Relaxed structures: Na2BaSiSe4

Films of Na2BaSiSe4 with (100) faces were cut to different thicknesses. Each has the bulk's composition, and bare surfaces. Indices refer to the conventional cell of the ordered crystal (I-42m). The in-plane lattice was held at the bulk's, and all atoms relaxed.

The (100) surface of Na2BaSiSe4 (I-42m), 3.7 Å film, relaxed in HSE06:
8
Lattice="7.4473 0 0 0 8.157 0 0 0 15.6888" pbc="T T F"
Se 2.424 1.389 6.551
Se 5.023 6.768 6.551
Si 3.724 0 7.844
Na 0 1.503 7.844
Ba 3.724 4.078 7.844
Na 0 6.654 7.844
Se 5.023 1.389 9.138
Se 2.424 6.768 9.138

The (100) surface of Na2BaSiSe4 (I-42m), 3.7 Å film, relaxed in PBEsol:
8
Lattice="7.4063 0 0 0 7.976 0 0 0 15.6888" pbc="T T F"
Se 2.405 1.37 6.527
Se 5.001 6.606 6.527
Si 3.703 0 7.844
Na 0 1.505 7.844
Ba 3.703 3.988 7.844
Na 0 6.471 7.844
Se 5.001 1.37 9.162
Se 2.405 6.606 9.162

The (100) surface of Na2BaSiSe4 (I-42m), 3.7 Å film, relaxed in r2SCAN:
8
Lattice="7.4281 0 0 0 8.16 0 0 0 15.6888" pbc="T T F"
Se 2.416 1.383 6.541
Se 5.012 6.777 6.541
Si 3.714 0 7.844
Na 0 1.498 7.844
Ba 3.714 4.08 7.844
Na 0 6.662 7.844
Se 5.012 1.383 9.148
Se 2.416 6.777 9.148

The (100) surface of Na2BaSiSe4 (I-42m), 7.4 Å film, relaxed in HSE06:
16
Lattice="7.4473 0 0 0 8.157 0 0 0 19.3921" pbc="T T F"
Se 2.714 1.552 6.348
Se 4.733 6.605 6.348
Si 3.724 0 7.627
Na 0.462 1.659 7.965
Ba 3.724 4.078 8.013
Na 6.985 6.498 7.965
Se 5.267 1.083 9.004
Se 2.181 7.074 9.004
Se 1.543 2.996 10.388
Se 5.904 5.161 10.388
Ba 0 0 11.379
Na 4.186 2.42 11.427
Na 3.261 5.737 11.427
Si 0 4.078 11.765
Se 6.438 2.527 13.044
Se 1.009 5.63 13.044

The (100) surface of Na2BaSiSe4 (I-42m), 7.4 Å film, relaxed in PBEsol:
16
Lattice="7.4063 0 0 0 7.976 0 0 0 19.3921" pbc="T T F"
Se 2.697 1.545 6.336
Se 4.709 6.431 6.336
Si 3.703 0 7.627
Na 0.447 1.65 7.942
Na 6.96 6.326 7.942
Ba 3.703 3.988 8.063
Se 5.246 1.075 9.02
Se 2.161 6.901 9.02
Se 1.542 2.913 10.372
Se 5.864 5.063 10.372
Ba 0 0 11.33
Na 4.15 2.338 11.45
Na 3.257 5.638 11.45
Si 0 3.988 11.766
Se 6.4 2.443 13.056
Se 1.006 5.533 13.056

The (100) surface of Na2BaSiSe4 (I-42m), 7.4 Å film, relaxed in r2SCAN:
16
Lattice="7.4281 0 0 0 8.16 0 0 0 19.3921" pbc="T T F"
Se 2.709 1.551 6.332
Se 4.719 6.609 6.332
Si 3.714 0 7.613
Na 0.483 1.643 7.985
Ba 3.714 4.08 8.001
Na 6.945 6.517 7.985
Se 5.265 1.074 9.003
Se 2.163 7.086 9.003
Se 1.551 3.006 10.389
Se 5.877 5.154 10.389
Ba 0 0 11.391
Na 4.197 2.437 11.407
Na 3.231 5.723 11.407
Si 0 4.08 11.779
Se 6.423 2.529 13.06
Se 1.005 5.631 13.06

The (100) surface of Na2BaSiSe4 (I-42m), 11.1 Å film, relaxed in HSE06:
24
Lattice="7.4473 0 0 0 8.157 0 0 0 23.0953" pbc="T T F"
Se 2.719 1.559 6.446
Se 4.728 6.598 6.446
Si 3.724 0 7.727
Na 0.299 1.649 7.821
Na 7.148 6.508 7.821
Ba 3.724 4.078 8.193
Se 5.234 1.096 9.113
Se 2.213 7.061 9.113
Se 1.345 2.795 10.236
Se 6.103 5.362 10.236
Ba 0 0 11.548
Na 3.724 1.806 11.548
Si 0 4.078 11.548
Na 3.724 6.351 11.548
Se 6.103 2.795 12.859
Se 1.345 5.362 12.859
Se 2.213 1.096 13.982
Se 5.234 7.061 13.982
Ba 3.724 4.078 14.902
Na 7.148 1.649 15.274
Na 0.299 6.508 15.274
Si 3.724 0 15.368
Se 4.728 1.559 16.65
Se 2.719 6.598 16.65

The (100) surface of Na2BaSiSe4 (I-42m), 11.1 Å film, relaxed in PBEsol:
24
Lattice="7.4063 0 0 0 7.976 0 0 0 23.0953" pbc="T T F"
Se 2.701 1.548 6.457
Se 4.706 6.428 6.457
Si 3.703 0 7.757
Na 0.275 1.64 7.808
Na 7.131 6.336 7.808
Ba 3.703 3.988 8.242
Se 5.221 1.089 9.15
Se 2.185 6.887 9.15
Se 1.347 2.715 10.221
Se 6.059 5.261 10.221
Ba 0 0 11.548
Na 3.703 1.761 11.548
Si 0 3.988 11.548
Na 3.703 6.215 11.548
Se 6.059 2.715 12.875
Se 1.347 5.261 12.875
Se 2.185 1.089 13.946
Se 5.221 6.887 13.946
Ba 3.703 3.988 14.853
Si 3.703 0 15.339
Na 7.131 1.64 15.288
Na 0.275 6.336 15.288
Se 4.706 1.548 16.638
Se 2.701 6.428 16.638

The (100) surface of Na2BaSiSe4 (I-42m), 11.1 Å film, relaxed in r2SCAN:
24
Lattice="7.4281 0 0 0 8.16 0 0 0 23.0953" pbc="T T F"
Se 2.714 1.557 6.437
Se 4.714 6.603 6.437
Si 3.714 0 7.723
Na 0.304 1.644 7.828
Na 7.124 6.516 7.828
Ba 3.714 4.08 8.193
Se 5.229 1.09 9.121
Se 2.199 7.07 9.121
Se 1.348 2.8 10.231
Se 6.08 5.36 10.231
Ba 0 0 11.548
Na 3.714 1.801 11.548
Si 0 4.08 11.548
Na 3.714 6.359 11.548
Se 6.08 2.8 12.864
Se 1.348 5.36 12.864
Se 2.199 1.09 13.974
Se 5.229 7.07 13.974
Ba 3.714 4.08 14.902
Na 7.124 1.644 15.268
Na 0.304 6.516 15.268
Si 3.714 0 15.372
Se 4.714 1.557 16.658
Se 2.714 6.603 16.658
